Relaxed structures from a DFT study of these cases:
- bis(ethylcyclopentadienyl)ruthenium adsorbed on a full inhibitor layer of tris(dimethylamino)(methyl)silane (bound by SiMe(NMe2)3 + H* → SiC5H15N2* + C2H7N; 1.4 per nm²) on amorphous SiO2 with 4.1 OH per nm²
- the reaction O-H* + Ru(EtCp)2 → O-Ru(EtCp)* + EtCpH (Ru(EtCp)2 = bis(ethylcyclopentadienyl)ruthenium) at a full inhibitor layer of tris(dimethylamino)(methyl)silane (bound by SiMe(NMe2)3 + H* → SiC5H15N2* + C2H7N; 1.4 per nm²) on amorphous SiO2 with 4.1 OH per nm²
- the reaction O-[C5H15N2Si]* + Ru(EtCp)2 → O-Ru(EtCp)* + [C5H15N2Si]EtCp (Ru(EtCp)2 = bis(ethylcyclopentadienyl)ruthenium) at a full inhibitor layer of tris(dimethylamino)(methyl)silane (bound by SiMe(NMe2)3 + H* → SiC5H15N2* + C2H7N; 1.4 per nm²) on amorphous SiO2 with 4.1 OH per nm²
- bis(ethylcyclopentadienyl)ruthenium adsorbed on a full inhibitor layer of tris(dimethylamino)(methyl)silane (bound by SiMe(NMe2)3 + H* → SiC5H15N2* + C2H7N; 1.4 per nm²), less one molecule per cell, on amorphous SiO2 with 4.1 OH per nm²
- the reaction O-H* + Ru(EtCp)2 → O-Ru(EtCp)* + EtCpH (Ru(EtCp)2 = bis(ethylcyclopentadienyl)ruthenium) at a full inhibitor layer of tris(dimethylamino)(methyl)silane (bound by SiMe(NMe2)3 + H* → SiC5H15N2* + C2H7N; 1.4 per nm²), less one molecule per cell, on amorphous SiO2 with 4.1 OH per nm²
- the reaction O-[C5H15N2Si]* + Ru(EtCp)2 → O-Ru(EtCp)* + [C5H15N2Si]EtCp (Ru(EtCp)2 = bis(ethylcyclopentadienyl)ruthenium) at a full inhibitor layer of tris(dimethylamino)(methyl)silane (bound by SiMe(NMe2)3 + H* → SiC5H15N2* + C2H7N; 1.4 per nm²), less one molecule per cell, on amorphous SiO2 with 4.1 OH per nm²

They can include metastable forms and reference structures, such as a clean host or a free molecule. Learned potentials proposed many of the starting structures, and made any amorphous part.

A slab (C24H58N4O60RuSi31), relaxed in r2SCAN+rVV10 with the first 34 atoms held:
178
Lattice="12.0481 0 0 -0.1842 12.0409 0 0 0 30" pbc="T T F"
H 6.495 8.504 6
H 1.397 2.37 6.221
H 5.891 4.253 6.189
H 11.44 11.547 6.236
O 0.269 11.591 6.618
O 0.771 2.226 6.933
O 8.161 3.645 7.092
H 10.633 4.226 7.212
Si 6.606 3.958 7.436
Si 6.571 8.685 7.449
Si 0.771 0.764 7.654
O 7.192 10.182 7.744
H 2.94 4.14 7.884
Si 9.444 3.98 8.027
O 5.941 2.668 8.148
O 7.549 7.546 8.092
O 5.076 8.57 8.086
O 2.237 0.405 8.21
O 6.488 5.182 8.481
O 9.145 0.083 8.704
O 11.695 0.874 8.784
O 9.067 5.368 8.81
O 3.884 10.753 8.875
O 9.703 2.679 8.951
Si 7.654 6.183 8.968
Si 7.948 10.878 9.001
Si 3.326 0.06 9.346
Si 10.2 1.178 9.301
Si 4.285 9.267 9.312
O 8.806 9.659 9.647
O 2.968 8.441 9.835
O 6.863 11.426 10.101
O 5.329 9.28 10.562
O 2.308 11.819 10.685
Si 3.026 4.293 9.321
O 3.053 5.89 9.431
O 4.472 1.159 9.659
Si 5.364 2.509 9.662
O 4.384 3.738 9.997
O 1.805 3.589 10.123
O 7.34 6.405 10.546
Si 2.862 7.009 10.547
O 6.542 2.611 10.777
O 10.353 1.105 10.908
O 1.406 6.752 11.213
Si 9.172 9.499 11.227
O 10.62 10.101 11.546
Si 1.332 3.302 11.648
O 11.763 3.259 11.565
O 4.136 7.017 11.567
O 9.049 3.193 11.721
O 9.032 7.968 11.668
Si 7.078 11.498 11.71
Si 10.456 2.383 11.911
Si 4.981 8.379 11.907
Si 7.623 2.446 11.971
Si 7.71 7.077 11.969
Si 1.991 0.276 12.13
O 7.952 0.865 12.062
O 8.105 10.334 12.111
O 2.001 1.912 12.189
O 0.292 11.855 12.388
O 6.417 7.943 12.499
O 1.769 4.564 12.6
Si 1.176 6.09 12.679
O 5.804 11.365 12.705
O 4.008 9.217 12.886
Si 11.361 10.668 12.862
O 8.075 6.078 13.183
O 2.714 11.555 13.238
O 11.713 6.04 13.262
O 10.653 1.912 13.44
O 0.153 9.4 13.406
O 7.13 2.846 13.457
O 1.902 7.196 13.643
O 10.337 11.349 13.948
Si 3.326 10.228 13.95
H 5.548 4.979 14.131
Si 1.061 8.43 14.335
Si 5.845 11.408 14.355
Si 10.232 0.813 14.54
H 4.571 3.559 14.502
H 1.493 1.248 14.606
H 3.836 5.166 14.599
Si 8.439 6.616 14.696
O 8.586 8.226 14.706
H 7.826 8.829 14.7
Si 7.3 1.978 14.839
C 4.759 4.6 14.781
O 6.089 0.892 14.851
O 8.659 1.049 14.875
Si 11.468 6.188 14.894
O 2.231 9.435 14.863
O 7.073 10.508 14.937
O 4.496 10.744 14.929
H 7.941 10.928 14.912
H 4.789 7.616 15.084
H 2.941 2.067 15.194
H 1.399 2.933 15.151
O 9.889 6.055 15.15
C 1.863 1.964 15.348
O 0.027 7.67 15.327
O 0.262 5.081 15.681
O 7.348 6.056 15.721
O 11.053 1.006 15.897
O 7.228 2.926 16.115
C 5.044 7.684 16.146
H 6.469 3.602 16.169
H 11.952 4.301 16.209
N 5.173 4.683 16.19
H 5.62 8.602 16.286
H 2.083 11.54 16.456
Si 5.99 6.172 16.629
N 1.588 1.512 16.707
H 4.108 7.787 16.701
H 9.514 2.949 16.818
H 3.145 4.662 16.841
H 3.988 3.111 16.948
H 3.488 0.663 16.978
C 2.434 0.387 17.083
Si 11.982 1.534 17.14
C 4.111 4.191 17.07
H 9.951 7.32 17.244
H 1.588 9.375 17.265
N 11.53 3.205 17.416
H 9.904 4.548 17.435
H 1.537 6.68 17.407
C 10.097 3.479 17.567
H 9.99 9.916 17.915
H 2.259 0.106 18.121
H 4.361 4.396 18.111
H 7.239 4.251 18.203
C 1.607 7.36 18.244
C 10.015 7.708 18.248
C 1.618 8.786 18.168
H 1.31 3.681 18.348
N 6.312 6.139 18.296
H 0.077 4.956 18.42
C 0.245 3.877 18.477
H 11.718 11.466 18.452
C 11.643 0.474 18.62
H 9.729 3.188 18.561
C 10.04 9.087 18.606
H 5.52 8.041 18.712
H 10.576 0.514 18.858
C 6.951 5.006 18.935
C 6.001 7.208 19.223
Ru 11.898 8.144 19.281
C 10.089 6.942 19.449
H 0.146 0.816 19.5
H 11.984 3.541 19.478
H 7.854 5.323 19.47
H 10.099 5.865 19.508
C 1.691 9.298 19.499
C 1.671 7 19.627
H 6.282 4.531 19.668
H 6.913 7.583 19.706
H 1.714 10.342 19.773
H 1.689 5.994 20.021
H 5.317 6.861 20.01
C 10.13 9.171 20.031
C 1.723 8.197 20.413
C 10.155 7.84 20.565
H 10.159 10.081 20.613
H 9.994 5.3 21.811
H 11.651 5.903 21.828
C 1.871 8.273 21.901
C 10.155 7.456 22.012
H 2.925 8.118 22.161
H 0.374 9.809 22.183
H 2.026 10.424 22.162
C 10.658 6.04 22.263
H 1.323 7.443 22.356
H 9.133 7.548 22.402
C 1.398 9.595 22.494
H 10.758 8.173 22.575
H 10.713 5.824 23.331
H 1.433 9.571 23.584

A slab (C24H58N4O60RuSi31), relaxed in r2SCAN+rVV10 with the first 34 atoms held:
178
Lattice="12.0481 0 0 -0.1842 12.0409 0 0 0 30" pbc="T T F"
H 6.495 8.504 6
H 1.397 2.37 6.221
H 5.891 4.253 6.189
H 11.44 11.547 6.236
O 0.269 11.591 6.618
O 0.771 2.226 6.933
O 8.161 3.645 7.092
H 10.633 4.226 7.212
Si 6.606 3.958 7.436
Si 6.571 8.685 7.449
Si 0.771 0.764 7.654
O 7.192 10.182 7.744
H 2.94 4.14 7.884
Si 9.444 3.98 8.027
O 5.941 2.668 8.148
O 7.549 7.546 8.092
O 5.076 8.57 8.086
O 2.237 0.405 8.21
O 6.488 5.182 8.481
O 9.145 0.083 8.704
O 11.695 0.874 8.784
O 9.067 5.368 8.81
O 3.884 10.753 8.875
O 9.703 2.679 8.951
Si 7.654 6.183 8.968
Si 7.948 10.878 9.001
Si 3.326 0.06 9.346
Si 10.2 1.178 9.301
Si 4.285 9.267 9.312
O 8.806 9.659 9.647
O 2.968 8.441 9.835
O 6.863 11.426 10.101
O 5.329 9.28 10.562
O 2.308 11.819 10.685
Si 3.027 4.291 9.319
O 3.046 5.888 9.433
O 4.472 1.162 9.66
Si 5.363 2.512 9.661
O 4.388 3.744 9.994
O 1.813 3.571 10.116
O 7.344 6.409 10.547
Si 2.854 7.01 10.546
O 6.54 2.624 10.778
O 10.356 1.106 10.903
O 1.396 6.754 11.208
Si 9.167 9.493 11.228
O 11.759 3.273 11.537
O 10.63 10.069 11.523
Si 1.328 3.298 11.639
O 4.128 7.028 11.564
O 9.054 3.206 11.72
O 9.017 7.971 11.705
Si 7.085 11.511 11.71
Si 10.461 2.39 11.893
Si 4.976 8.384 11.911
O 7.975 0.876 12.024
Si 7.63 2.451 11.961
Si 7.698 7.068 11.98
Si 1.991 0.273 12.133
O 8.112 10.345 12.111
O 1.978 1.908 12.201
O 0.298 11.831 12.358
O 6.409 7.939 12.507
O 1.763 4.561 12.586
Si 1.166 6.084 12.672
O 5.826 11.418 12.733
Si 11.388 10.632 12.831
O 4.017 9.236 12.892
O 8.051 6.048 13.182
O 11.703 6.023 13.253
O 2.709 11.567 13.257
O 10.679 1.897 13.407
O 0.181 9.371 13.377
O 7.141 2.816 13.461
O 1.892 7.185 13.636
H 4.247 6.127 13.897
O 10.368 11.301 13.919
Si 3.325 10.237 13.965
H 5.57 4.974 14.143
Si 1.069 8.418 14.34
H 3.892 4.469 14.381
Si 5.87 11.409 14.387
Si 10.282 0.772 14.49
C 4.599 5.297 14.518
Si 8.396 6.48 14.73
O 8.7 0.952 14.795
H 2.984 1.825 14.83
Si 7.388 1.935 14.821
H 7.66 8.68 14.811
H 7.964 10.788 14.829
O 6.161 0.878 14.948
H 1.465 2.734 14.916
Si 11.46 6.167 14.886
O 8.416 8.081 14.899
O 2.239 9.424 14.87
O 7.066 10.448 14.926
O 4.505 10.755 14.938
O 9.883 6.001 15.144
O 0.009 7.657 15.314
C 2.271 2.302 15.511
O 0.269 5.081 15.681
O 7.369 5.703 15.715
O 11.122 1.015 15.819
H 7.459 3.883 15.937
N 4.684 5.669 15.917
H 2.797 3.131 16.009
O 7.483 2.919 16.079
H 3.129 7.105 16.064
H -0.01 4.248 16.167
H 2.619 5.428 16.283
N 1.757 1.335 16.466
C 3.431 6.134 16.483
H 5.985 8.483 16.497
H 3.555 0.257 16.555
Si 6.109 6.028 16.767
Si 0.142 1.406 16.993
H 9.726 2.915 17.062
C 2.814 0.695 17.231
C 6.224 7.801 17.317
N 11.809 3.078 17.389
H 1.26 7.409 17.539
H 4.642 3.745 17.566
H 3.514 6.257 17.567
H 10.431 8.312 17.55
H 10.258 4.47 17.707
H 7.214 8.08 17.684
C 10.423 3.388 17.753
H 3.35 9.112 17.793
H 3.345 1.41 17.88
H 2.231 11.935 17.852
H 1.72 3.432 18.086
N 6.22 4.993 18.125
H 5.503 7.986 18.118
H -0.098 11.264 18.148
H 6.037 2.89 18.238
C 5.426 3.796 18.322
H 0.592 4.765 18.349
C 1.399 8.142 18.318
C 11.898 0.257 18.413
C 0.69 3.675 18.355
C 2.5 9.04 18.456
C 10.14 8.398 18.6
H 10.844 0.292 18.698
H 9.164 7.925 18.723
H 10.185 3.056 18.773
H 10.029 9.459 18.831
H 7.903 6 18.883
H 7.968 4.238 19.031
C 7.302 5.109 19.08
H 0.446 0.513 19.291
H 4.959 3.805 19.317
H 11.262 6.68 19.268
H 0.503 3.323 19.38
C 0.47 8.389 19.379
C 11.178 7.744 19.515
C 2.263 9.847 19.613
H 4.841 6.239 19.689
H 2.55 4.853 19.919
H 2.911 10.625 19.986
H 6.923 5.179 20.11
Ru 2.387 7.763 20.229
C 1.012 9.447 20.178
C 4.083 6.396 20.443
C 2.864 5.662 20.561
H 10.845 7.799 20.555
H 0.544 9.876 21.053
H 0.214 5.335 21.341
C 4.116 7.355 21.498
C 2.134 6.158 21.689
H 4.908 8.064 21.687
C 0.834 5.619 22.197
C 2.92 7.209 22.266
H -0.071 7.544 22.582
H 1.028 4.692 22.753
C 0.074 6.59 23.091
H 2.655 7.792 23.134
H 11.145 6.19 23.362
H 0.62 6.786 24.016

A slab (C24H58N4O60RuSi31), relaxed in r2SCAN+rVV10 with the first 34 atoms held:
178
Lattice="12.0481 0 0 -0.1842 12.0409 0 0 0 30" pbc="T T F"
H 6.495 8.504 6
H 1.397 2.37 6.221
H 5.891 4.253 6.189
H 11.44 11.547 6.236
O 0.269 11.591 6.618
O 0.771 2.226 6.933
O 8.161 3.645 7.092
H 10.633 4.226 7.212
Si 6.606 3.958 7.436
Si 6.571 8.685 7.449
Si 0.771 0.764 7.654
O 7.192 10.182 7.744
H 2.94 4.14 7.884
Si 9.444 3.98 8.027
O 5.941 2.668 8.148
O 7.549 7.546 8.092
O 5.076 8.57 8.086
O 2.237 0.405 8.21
O 6.488 5.182 8.481
O 9.145 0.083 8.704
O 11.695 0.874 8.784
O 9.067 5.368 8.81
O 3.884 10.753 8.875
O 9.703 2.679 8.951
Si 7.654 6.183 8.968
Si 7.948 10.878 9.001
Si 3.326 0.06 9.346
Si 10.2 1.178 9.301
Si 4.285 9.267 9.312
O 8.806 9.659 9.647
O 2.968 8.441 9.835
O 6.863 11.426 10.101
O 5.329 9.28 10.562
O 2.308 11.819 10.685
Si 3.024 4.295 9.321
O 3.047 5.892 9.437
O 4.471 1.16 9.659
Si 5.363 2.51 9.661
O 4.383 3.739 9.995
O 1.802 3.592 10.122
O 7.342 6.403 10.547
Si 2.859 7.011 10.552
O 6.541 2.613 10.777
O 10.354 1.106 10.907
O 1.404 6.759 11.224
Si 9.174 9.499 11.226
O 10.626 10.093 11.541
Si 1.329 3.305 11.647
O 11.759 3.264 11.563
O 4.134 7.02 11.571
O 9.049 3.195 11.72
O 9.033 7.968 11.667
Si 7.081 11.499 11.71
Si 10.455 2.384 11.909
Si 4.982 8.38 11.908
Si 7.623 2.448 11.97
Si 7.713 7.075 11.97
Si 1.99 0.276 12.129
O 7.954 0.867 12.058
O 8.11 10.337 12.11
O 1.996 1.913 12.183
O 0.294 11.849 12.388
O 6.418 7.941 12.499
O 1.764 4.566 12.601
Si 1.175 6.093 12.689
O 5.807 11.368 12.706
O 4.009 9.221 12.887
Si 11.364 10.66 12.859
O 8.085 6.082 13.186
O 2.716 11.559 13.238
O 11.714 6.045 13.279
O 10.655 1.91 13.436
O 0.152 9.395 13.413
O 7.13 2.846 13.455
O 1.904 7.195 13.656
O 10.331 11.342 13.937
Si 3.328 10.232 13.952
H 5.506 4.978 14.108
Si 1.065 8.432 14.346
Si 5.847 11.412 14.357
Si 10.231 0.806 14.53
H 4.608 3.509 14.49
H 1.462 1.256 14.56
H 3.796 5.077 14.607
Si 8.441 6.621 14.703
O 8.58 8.232 14.708
H 7.818 8.831 14.697
Si 7.305 1.979 14.838
C 4.748 4.558 14.771
O 6.091 0.895 14.854
O 8.659 1.045 14.865
Si 11.468 6.195 14.912
O 2.234 9.441 14.869
O 7.071 10.508 14.94
O 4.497 10.75 14.93
H 7.942 10.92 14.91
H 4.781 7.555 14.971
H 2.905 2.11 15.113
H 1.345 2.941 15.098
O 9.889 6.067 15.171
C 1.834 1.984 15.29
O 0.036 7.673 15.346
O 0.256 5.082 15.7
O 7.345 6.052 15.717
O 11.055 0.988 15.886
C 5.01 7.655 16.036
O 7.242 2.928 16.113
H 6.485 3.61 16.161
H 11.94 4.3 16.218
N 5.181 4.658 16.172
H 5.576 8.58 16.169
H 2.111 11.557 16.47
Si 5.963 6.173 16.587
H 4.061 7.763 16.565
N 1.596 1.534 16.655
H 9.504 2.927 16.827
H 3.521 0.726 16.852
H 4.087 3.03 16.939
H 3.172 4.541 16.87
C 2.48 0.442 17.035
Si 11.997 1.521 17.115
C 4.163 4.114 17.071
H 1.751 6.545 17.26
N 11.522 3.176 17.417
H 1.994 9.233 17.436
H 9.889 4.504 17.502
C 10.089 3.433 17.59
H 10.225 6.832 17.659
H 10.472 9.491 17.838
H 2.376 0.218 18.096
H 4.429 4.322 18.108
H 7.352 4.4 18.177
C 1.928 7.112 18.163
H 1.308 3.635 18.336
N 6.267 6.2 18.256
C 2.036 8.535 18.261
H 0.084 4.915 18.439
H 11.832 11.438 18.383
C 0.245 3.834 18.479
C 11.713 0.428 18.582
H 9.73 3.104 18.576
C 10.389 7.385 18.571
H 5.236 7.988 18.647
C 10.516 8.803 18.669
H 10.65 0.416 18.838
C 7.062 5.169 18.895
H 4.162 10.686 18.856
C 5.853 7.251 19.161
H 7.978 5.59 19.33
Ru 0.305 7.875 19.399
H 0.216 0.774 19.46
H -0.053 3.485 19.479
C 2.057 6.576 19.482
H 6.721 7.767 19.593
C 2.228 8.884 19.638
H 6.5 4.683 19.705
H 1.807 10.965 19.723
H 2.03 5.531 19.751
C 10.495 6.843 19.889
C 3.941 10.687 19.925
H 5.255 6.844 19.987
C 10.701 9.132 20.047
H 10.442 5.795 20.143
C 2.496 10.25 20.18
H 4.125 11.692 20.308
C 2.242 7.665 20.386
H 4.643 10.004 20.409
H 10.826 10.126 20.453
C 10.69 7.921 20.813
H 2.284 10.259 21.253
H 2.382 7.592 21.455
C 10.782 7.823 22.304
H 0.298 6.332 22.363
H 10.723 5.663 22.528
H 9.78 7.961 22.729
H 11.385 8.659 22.671
C 11.361 6.505 22.801
H 11.458 6.506 23.888

A slab (C10H40N4O60Si31), relaxed in r2SCAN+rVV10 with the first 34 atoms held:
145
Lattice="12.0481 0 0 -0.1842 12.0409 0 0 0 27.5" pbc="T T F"
H 6.495 8.504 6
H 1.397 2.37 6.221
H 5.891 4.253 6.189
H 11.44 11.547 6.235
O 0.269 11.591 6.618
O 0.771 2.226 6.933
O 8.161 3.645 7.092
H 10.633 4.226 7.212
Si 6.606 3.958 7.436
Si 6.571 8.685 7.449
Si 0.771 0.764 7.654
O 7.192 10.182 7.743
H 2.94 4.14 7.884
Si 9.444 3.98 8.027
O 5.941 2.668 8.148
O 7.549 7.546 8.092
O 5.076 8.57 8.086
O 2.237 0.405 8.21
O 6.488 5.182 8.481
O 9.145 0.083 8.704
O 11.695 0.874 8.784
O 9.067 5.368 8.81
O 3.884 10.753 8.875
O 9.703 2.679 8.951
Si 7.654 6.183 8.968
Si 7.948 10.878 9
Si 3.326 0.06 9.347
Si 10.2 1.178 9.301
Si 4.285 9.267 9.312
O 8.806 9.659 9.647
O 2.968 8.441 9.835
O 6.863 11.426 10.101
O 5.329 9.28 10.562
O 2.308 11.819 10.685
Si 3.024 4.292 9.322
O 3.042 5.889 9.437
O 4.47 1.161 9.659
Si 5.362 2.51 9.661
O 4.385 3.741 9.995
O 1.807 3.581 10.125
O 7.339 6.401 10.546
Si 2.858 7.011 10.552
O 6.54 2.612 10.777
O 10.353 1.104 10.907
O 1.402 6.76 11.222
Si 9.173 9.499 11.227
Si 1.329 3.301 11.65
O 11.76 3.262 11.56
O 4.134 7.019 11.569
O 10.621 10.094 11.555
O 9.048 3.196 11.715
O 9.032 7.966 11.661
Si 7.079 11.499 11.71
Si 10.454 2.385 11.905
Si 4.982 8.378 11.907
Si 7.624 2.447 11.968
Si 7.713 7.074 11.967
Si 1.991 0.272 12.131
O 7.954 0.866 12.057
O 8.106 10.335 12.111
O 1.992 1.909 12.196
O 0.296 11.842 12.39
O 6.418 7.938 12.498
O 1.762 4.566 12.599
Si 1.172 6.093 12.687
O 5.806 11.371 12.708
O 4.014 9.216 12.892
Si 11.366 10.657 12.871
O 8.088 6.079 13.18
O 2.717 11.552 13.238
O 11.711 6.05 13.274
O 10.651 1.91 13.43
O 0.151 9.389 13.424
O 7.133 2.844 13.456
O 1.905 7.192 13.654
Si 3.327 10.226 13.955
O 10.348 11.346 13.959
H 5.509 4.963 14.124
Si 1.068 8.424 14.353
Si 5.845 11.412 14.358
Si 10.236 0.814 14.534
H 4.603 3.5 14.513
H 1.52 1.186 14.634
H 3.8 5.073 14.629
Si 8.446 6.629 14.692
O 8.591 8.239 14.684
H 7.831 8.84 14.675
Si 7.31 1.974 14.835
C 4.751 4.549 14.79
O 6.091 0.896 14.857
O 8.659 1.034 14.861
Si 11.467 6.187 14.909
O 2.237 9.434 14.872
O 7.069 10.51 14.943
O 4.496 10.749 14.932
H 7.937 10.932 14.925
H 4.722 7.554 15.049
H 2.963 2.003 15.238
H 1.423 2.874 15.166
O 9.887 6.066 15.168
C 1.882 1.906 15.377
O 0.042 7.66 15.353
O 0.26 5.063 15.674
O 7.332 6.082 15.7
O 11.049 1.041 15.888
O 7.261 2.924 16.111
C 4.96 7.632 16.114
H 6.498 3.597 16.169
H 11.965 4.291 16.219
N 5.191 4.649 16.19
H 5.482 8.579 16.266
H 2.039 11.471 16.528
Si 5.972 6.164 16.602
H 4.009 7.679 16.648
N 1.584 1.464 16.734
H 9.544 3.023 16.841
H 3.186 4.584 16.908
H 3.466 0.585 17.018
H 4.056 3.045 16.954
C 2.408 0.33 17.132
Si 11.975 1.527 17.148
C 4.167 4.125 17.094
N 11.566 3.203 17.446
H 9.982 4.591 17.507
C 10.142 3.513 17.607
H 4.453 4.31 18.13
H 7.422 4.379 18.114
H 2.233 0.077 18.178
N 6.326 6.166 18.264
H 1.361 3.582 18.386
H 0.209 4.927 18.432
H 11.577 11.436 18.363
C 0.309 3.841 18.506
C 11.586 0.446 18.6
H 9.764 3.205 18.592
H 5.338 7.962 18.715
H 10.531 0.553 18.867
C 7.152 5.132 18.855
C 5.936 7.194 19.203
H 8.081 5.551 19.265
H 0.133 0.7 19.479
H -0.026 3.532 19.505
H 6.815 7.682 19.647
H 6.626 4.625 19.676
H 5.343 6.774 20.027

A slab (C10H40N4O60Si31), relaxed in r2SCAN+rVV10 with the first 34 atoms held:
145
Lattice="12.0481 0 0 -0.1842 12.0409 0 0 0 27.5" pbc="T T F"
H 6.495 8.504 6
H 1.397 2.37 6.221
H 5.891 4.253 6.189
H 11.44 11.547 6.235
O 0.269 11.591 6.618
O 0.771 2.226 6.933
O 8.161 3.645 7.092
H 10.633 4.226 7.212
Si 6.606 3.958 7.436
Si 6.571 8.685 7.449
Si 0.771 0.764 7.654
O 7.192 10.182 7.743
H 2.94 4.14 7.884
Si 9.444 3.98 8.027
O 5.941 2.668 8.148
O 7.549 7.546 8.092
O 5.076 8.57 8.086
O 2.237 0.405 8.21
O 6.488 5.182 8.481
O 9.145 0.083 8.704
O 11.695 0.874 8.784
O 9.067 5.368 8.81
O 3.884 10.753 8.875
O 9.703 2.679 8.951
Si 7.654 6.183 8.968
Si 7.948 10.878 9
Si 3.326 0.06 9.347
Si 10.2 1.178 9.301
Si 4.285 9.267 9.312
O 8.806 9.659 9.647
O 2.968 8.441 9.835
O 6.863 11.426 10.101
O 5.329 9.28 10.562
O 2.308 11.819 10.685
Si 3.023 4.292 9.322
O 3.042 5.889 9.437
O 4.471 1.161 9.659
Si 5.363 2.51 9.661
O 4.385 3.741 9.995
O 1.808 3.581 10.126
O 7.338 6.401 10.546
Si 2.858 7.011 10.551
O 6.54 2.612 10.778
O 10.353 1.104 10.907
O 1.403 6.76 11.223
Si 9.173 9.498 11.227
O 11.76 3.262 11.56
O 4.134 7.018 11.568
O 10.623 10.092 11.553
O 9.048 3.195 11.717
Si 1.329 3.301 11.651
O 9.032 7.966 11.661
Si 7.08 11.499 11.71
Si 10.455 2.385 11.906
Si 4.982 8.377 11.906
Si 7.623 2.447 11.969
Si 7.713 7.073 11.967
Si 1.99 0.272 12.131
O 7.954 0.866 12.057
O 8.107 10.335 12.111
O 1.991 1.909 12.198
O 0.296 11.841 12.39
O 6.418 7.937 12.499
O 1.761 4.565 12.601
Si 1.171 6.093 12.688
O 5.806 11.37 12.707
O 4.014 9.215 12.891
Si 11.365 10.656 12.869
O 8.089 6.078 13.179
O 2.716 11.551 13.237
O 11.71 6.051 13.275
O 10.653 1.911 13.433
O 0.149 9.389 13.426
O 7.131 2.844 13.456
O 1.904 7.191 13.655
Si 3.327 10.225 13.953
O 10.344 11.345 13.953
H 5.492 4.945 14.118
Si 1.067 8.424 14.354
Si 5.845 11.412 14.357
Si 10.234 0.812 14.532
H 4.589 3.486 14.521
H 1.522 1.201 14.641
H 3.787 5.059 14.634
Si 8.446 6.626 14.691
O 8.587 8.236 14.688
H 7.827 8.837 14.674
Si 7.309 1.974 14.835
C 4.738 4.536 14.792
O 6.09 0.895 14.857
O 8.657 1.035 14.859
Si 11.467 6.187 14.91
O 2.238 9.433 14.872
O 7.068 10.508 14.942
O 4.496 10.749 14.931
H 7.936 10.929 14.925
H 4.74 7.55 15.022
H 1.462 2.881 15.204
O 9.886 6.066 15.17
H 2.979 1.972 15.268
C 1.897 1.898 15.399
O 0.043 7.659 15.356
O 0.259 5.061 15.673
O 7.33 6.072 15.696
O 11.046 1.029 15.889
O 7.259 2.922 16.113
C 4.957 7.625 16.091
H 6.497 3.595 16.17
H 11.967 4.286 16.213
N 5.189 4.644 16.188
H 5.472 8.573 16.256
H 2.045 11.453 16.522
Si 5.968 6.162 16.591
H 3.995 7.667 16.607
N 1.582 1.44 16.748
H 9.548 3.025 16.83
H 3.188 4.568 16.916
H 4.074 3.038 16.976
C 2.398 0.301 17.145
H 3.458 0.559 17.06
Si 11.97 1.512 17.15
C 4.173 4.12 17.103
N 11.569 3.191 17.442
H 9.993 4.587 17.505
C 10.146 3.508 17.599
H 4.462 4.321 18.135
H 7.47 4.424 18.103
H 2.199 0.03 18.182
N 6.322 6.178 18.253
H 1.362 3.565 18.387
H 0.215 4.914 18.429
H 11.551 11.425 18.377
C 0.311 3.828 18.503
C 11.568 0.438 18.604
H 9.764 3.197 18.582
H 5.272 7.937 18.702
H 10.515 0.555 18.868
C 7.15 5.15 18.852
C 5.864 7.17 19.199
H 8.049 5.583 19.31
H 0.116 0.694 19.483
H -0.028 3.522 19.502
H 6.606 4.607 19.638
H 6.71 7.664 19.694
H 5.242 6.716 19.984
